Relaxed structures: Fm-3m Au(111) on P63/mmc Ti2GaC(0001)

13 cells of Au(111) on 12 of Ti2GaC(0001), with [3-41] along [1-100]; the film is strained by +1.3% and +1.3% in the plane and −1.8% along its normal. The learned potential PET-MAD placed the film on the substrate, for up to three pairs of terminations. DFT then relaxed up to 6 Å on each side of the interface, with the rest of the substrate held and the rest of the film rigid, and the same atoms of each slab alone.

The interface (Au65C24Ga24Ti48), relaxed in r2SCAN+rVV10:
161
Lattice="0 10.6153 0 -9.1931 -5.3077 0 0 0 35.84" pbc="T T F"
Ga -9.192 -3.539 6.518
Ga -7.66 -0.885 6.518
Ga -4.595 -0.885 6.518
Ga -9.192 1.769 6.518
Ga -6.127 1.769 6.518
Ga -3.063 1.769 6.518
Ga -7.66 4.423 6.518
Ga -4.595 4.423 6.518
Ga -1.531 4.423 6.518
Ga -6.127 7.076 6.518
Ga -3.063 7.076 6.518
Ga -1.531 9.73 6.518
Ti -7.663 -4.423 8.644
Ti -6.131 -1.769 8.644
Ti -3.066 -1.769 8.644
Ti -7.663 0.885 8.644
Ti -4.598 0.885 8.644
Ti -1.534 0.885 8.644
Ti -6.131 3.539 8.644
Ti -3.066 3.539 8.644
Ti -0.002 3.539 8.644
Ti -4.598 6.193 8.644
Ti -1.534 6.193 8.644
Ti -0.002 8.846 8.644
C -7.663 -2.654 9.801
C -4.599 -2.654 9.801
C -6.131 -0.001 9.801
C -3.067 -0.001 9.801
C -0.002 -0.001 9.801
C -7.663 2.653 9.801
C -4.599 2.653 9.801
C -1.534 2.653 9.801
C -6.131 5.307 9.801
C -3.067 5.307 9.801
C -0.002 5.307 9.801
C -1.534 7.961 9.801
Ti -6.131 -3.538 10.941
Ti -7.663 -0.884 10.941
Ti -4.599 -0.884 10.941
Ti -1.535 -0.884 10.941
Ti -6.131 1.769 10.941
Ti -3.067 1.769 10.941
Ti -0.002 1.769 10.941
Ti -7.663 4.423 10.941
Ti -4.599 4.423 10.941
Ti -1.535 4.423 10.941
Ti -3.067 7.077 10.941
Ti -0.002 7.077 10.941
Ga -7.661 -4.423 13.1
Ga -6.129 -1.769 13.1
Ga -3.064 -1.769 13.1
Ga -7.661 0.885 13.1
Ga -4.597 0.885 13.1
Ga -1.532 0.885 13.1
Ga -6.129 3.538 13.1
Ga -3.064 3.538 13.1
Ga 0 3.538 13.1
Ga -4.597 6.192 13.1
Ga -1.532 6.192 13.1
Ga 0 8.846 13.1
Ti -7.656 -0.886 15.265
Ti -4.597 -0.886 15.262
Ti -1.521 -0.872 15.28
Ti -9.192 1.775 15.271
Ti -6.135 1.757 15.269
Ti -3.052 1.77 15.274
Ti 0 1.764 15.287
Ti -7.67 4.414 15.283
Ti -4.594 4.413 15.26
Ti -1.533 4.419 15.267
Ti -6.123 7.069 15.261
Ti -3.067 7.076 15.255
C -7.652 -2.659 16.427
C -6.131 -0.009 16.417
C -3.05 0.009 16.417
C -7.672 2.644 16.428
C -4.588 2.638 16.409
C -1.526 2.659 16.431
C -6.118 5.287 16.417
C -3.067 5.299 16.398
C -0.002 5.315 16.417
C -4.596 7.951 16.403
C -1.531 7.974 16.413
C -9.191 -5.307 16.451
Ti -3.07 -1.764 17.531
Ti -9.167 -1.741 17.536
Ti -4.588 0.864 17.547
Ti -6.109 3.5 17.536
Ti -7.613 6.189 17.539
Ti -1.549 6.213 17.523
Ti -6.112 -1.781 17.564
Ti -7.67 0.876 17.582
Ti -1.529 0.908 17.613
Ti -3.067 3.54 17.574
Ti -4.578 6.174 17.563
Ti -0.018 8.845 17.608
Au -7.635 -1.007 19.732
Au -1.766 -0.835 19.692
Au -3.314 1.84 19.737
Au -4.838 4.368 19.728
Au -0.174 6.891 19.725
Au -6.116 7.018 19.689
Au -4.647 -0.902 19.765
Au -6.087 1.381 19.782
Au -7.512 3.578 19.816
Au -2.173 4.976 19.809
Au -3.294 7.356 19.768
Au -8.65 -4.72 19.922
Au -0.779 2.805 19.907
Au -6.92 -2.933 22.249
Au -9.01 -0.885 22.221
Au -6.157 -0.138 22.225
Au -3.297 0.565 22.219
Au -8.164 1.942 22.246
Au -5.347 2.745 22.203
Au -2.614 3.508 22.24
Au -4.68 5.639 22.223
Au -1.853 6.459 22.232
Au -4.056 -2.19 22.274
Au -7.465 4.819 22.309
Au -1.109 9.208 22.285
Au -0.542 1.462 22.357
Au -8.489 -2.575 24.591
Au -5.661 -1.759 24.591
Au -2.832 -0.942 24.591
Au -7.782 0.283 24.591
Au -4.954 1.099 24.591
Au -2.125 1.916 24.591
Au -7.075 3.141 24.591
Au -4.247 3.957 24.591
Au -1.418 4.774 24.591
Au -6.368 5.999 24.591
Au -3.539 6.815 24.591
Au -0.711 7.632 24.591
Au -0.004 10.49 24.591
Au -8.016 -4.209 26.916
Au -7.309 -1.351 26.916
Au -4.48 -0.535 26.916
Au -1.652 0.282 26.916
Au -6.602 1.507 26.916
Au -3.773 2.323 26.916
Au -0.944 3.14 26.916
Au -8.723 3.548 26.916
Au -5.894 4.364 26.916
Au -3.066 5.181 26.916
Au -0.237 5.998 26.916
Au -5.187 7.223 26.916
Au -2.359 8.039 26.916
Au -6.84 -2.984 29.294
Au -4.012 -2.167 29.294
Au -8.962 -0.942 29.294
Au -6.133 -0.126 29.294
Au -3.305 0.691 29.294
Au -0.476 1.507 29.294
Au -8.255 1.916 29.294
Au -5.426 2.732 29.294
Au -2.598 3.549 29.294
Au -7.548 4.774 29.294
Au -4.719 5.59 29.294
Au -1.89 6.407 29.294
Au -1.183 9.264 29.294

The strained slab of Fm-3m Au(111) alone (Au65), relaxed in r2SCAN+rVV10:
65
Lattice="0 10.6153 0 -9.1931 -5.3077 0 0 0 23.04" pbc="T T F"
Au -8.002 -4.231 6.864
Au -7.294 -1.373 6.864
Au -4.467 -0.558 6.864
Au -1.638 0.26 6.864
Au -6.588 1.485 6.864
Au -3.759 2.301 6.863
Au -0.93 3.117 6.863
Au -8.711 3.526 6.864
Au -5.881 4.342 6.864
Au -3.051 5.157 6.864
Au -0.223 5.975 6.864
Au -5.173 7.199 6.864
Au -2.346 8.017 6.863
Au -6.816 -3.011 9.211
Au -3.989 -2.194 9.212
Au -8.938 -0.969 9.211
Au -6.11 -0.153 9.212
Au -3.281 0.664 9.211
Au -0.452 1.48 9.212
Au -8.231 1.889 9.212
Au -5.402 2.705 9.212
Au -2.573 3.522 9.212
Au -7.524 4.746 9.211
Au -4.695 5.563 9.211
Au -1.867 6.38 9.211
Au -1.16 9.238 9.212
Au -8.465 -2.606 11.522
Au -5.636 -1.79 11.522
Au -2.807 -0.973 11.522
Au -7.758 0.252 11.522
Au -4.929 1.068 11.522
Au -2.1 1.885 11.522
Au -7.05 3.11 11.522
Au -4.222 3.926 11.522
Au -1.393 4.743 11.522
Au -9.172 5.151 11.522
Au -6.343 5.968 11.522
Au -3.514 6.784 11.522
Au -0.686 7.601 11.522
Au -7.991 -4.24 13.847
Au -7.284 -1.382 13.847
Au -4.455 -0.566 13.847
Au -1.627 0.251 13.847
Au -6.577 1.476 13.847
Au -3.748 2.292 13.847
Au -0.919 3.109 13.847
Au -8.698 3.517 13.847
Au -5.87 4.334 13.847
Au -3.041 5.15 13.847
Au -0.212 5.967 13.847
Au -5.162 7.192 13.847
Au -2.334 8.008 13.847
Au -6.816 -3.015 16.225
Au -3.987 -2.198 16.225
Au -8.937 -0.973 16.225
Au -6.108 -0.157 16.225
Au -3.28 0.66 16.225
Au -0.451 1.476 16.225
Au -8.23 1.885 16.225
Au -5.401 2.701 16.225
Au -2.573 3.518 16.225
Au -7.523 4.742 16.225
Au -4.694 5.559 16.225
Au -1.865 6.376 16.225
Au -1.158 9.234 16.225
